Relaxed surfaces of HfFeAl (Cmcm)

Miller indices refer to the conventional cell with roughly a = 5.1 Å, b = 8.9 Å, c = 8.3 Å. A slab's termination, or an adsorbate's site, needn't be the most stable one. Unless it was free, the lattice is the bulk crystal's, which may come from another functional.

A (101) slab (24 Al, 24 Fe and 24 Hf atoms, net moment 1.2 μB), relaxed in r2SCAN:
72
Lattice="8.9215 0 0 0 9.7359 0 0 0 28.021" pbc="T T F"
Al 7.404 4.578 7.516
Al 8.904 2.648 8.523
Hf 3.091 2.996 8.478
Al 4.52 7.53 8.513
Hf 1.368 7.851 8.462
Fe 8.064 0.152 8.667
Fe 5.299 5.029 8.664
Fe 3.877 0.232 8.783
Fe 0.587 5.154 8.765
Hf 5.974 2.249 8.869
Hf 7.417 7.077 8.868
Al 1.554 0.856 9.635
Al 2.925 5.717 9.611
Hf 5.934 9.291 10.44
Hf 7.447 4.442 10.506
Fe 3.707 1.585 10.695
Fe 0.767 6.444 10.715
Fe 8.178 1.572 10.777
Al 4.453 3.997 10.799
Fe 5.208 6.448 10.779
Al 0.018 8.856 10.8
Hf 1.456 3.519 10.987
Hf 3.013 8.387 10.983
Al 6.024 2.215 11.84
Al 7.358 7.091 11.852
Hf 3.007 5.782 12.648
Hf 1.452 0.914 12.651
Al 4.45 0.457 12.898
Fe 8.187 2.864 12.899
Al 0.011 5.327 12.917
Fe 5.185 7.733 12.884
Fe 3.719 2.909 12.982
Fe 0.731 7.784 12.994
Hf 7.463 0.011 13.208
Hf 5.911 4.877 13.213
Al 1.565 3.558 14.014
Al 2.895 8.429 14.007
Hf 5.919 2.239 14.813
Hf 7.471 7.11 14.808
Fe 3.73 4.203 15.027
Fe 0.741 9.077 15.039
Al 0.01 1.794 15.123
Fe 8.198 4.254 15.137
Al 4.45 6.66 15.104
Fe 5.195 9.123 15.122
Hf 3.009 1.337 15.37
Hf 1.453 6.204 15.373
Al 7.359 0.036 16.181
Al 6.024 4.896 16.169
Hf 1.448 3.599 17.038
Hf 3.005 8.468 17.034
Fe 5.205 0.679 17.244
Al 4.442 3.131 17.221
Fe 8.174 5.539 17.242
Al 0.008 7.99 17.222
Fe 0.754 0.666 17.326
Fe 3.694 5.542 17.306
Hf 5.935 7.545 17.515
Hf 7.449 2.696 17.581
Al 2.907 1.395 18.386
Al 1.536 6.27 18.41
Hf 7.408 0.001 19.152
Fe 0.584 2.019 19.238
Hf 5.965 4.91 19.153
Fe 3.874 6.833 19.256
Fe 5.318 2.099 19.354
Fe 8.084 6.958 19.357
Al 8.862 4.456 19.508
Hf 1.37 8.991 19.543
Al 4.478 9.338 19.498
Hf 3.092 4.135 19.559
Al 5.979 7.409 20.505
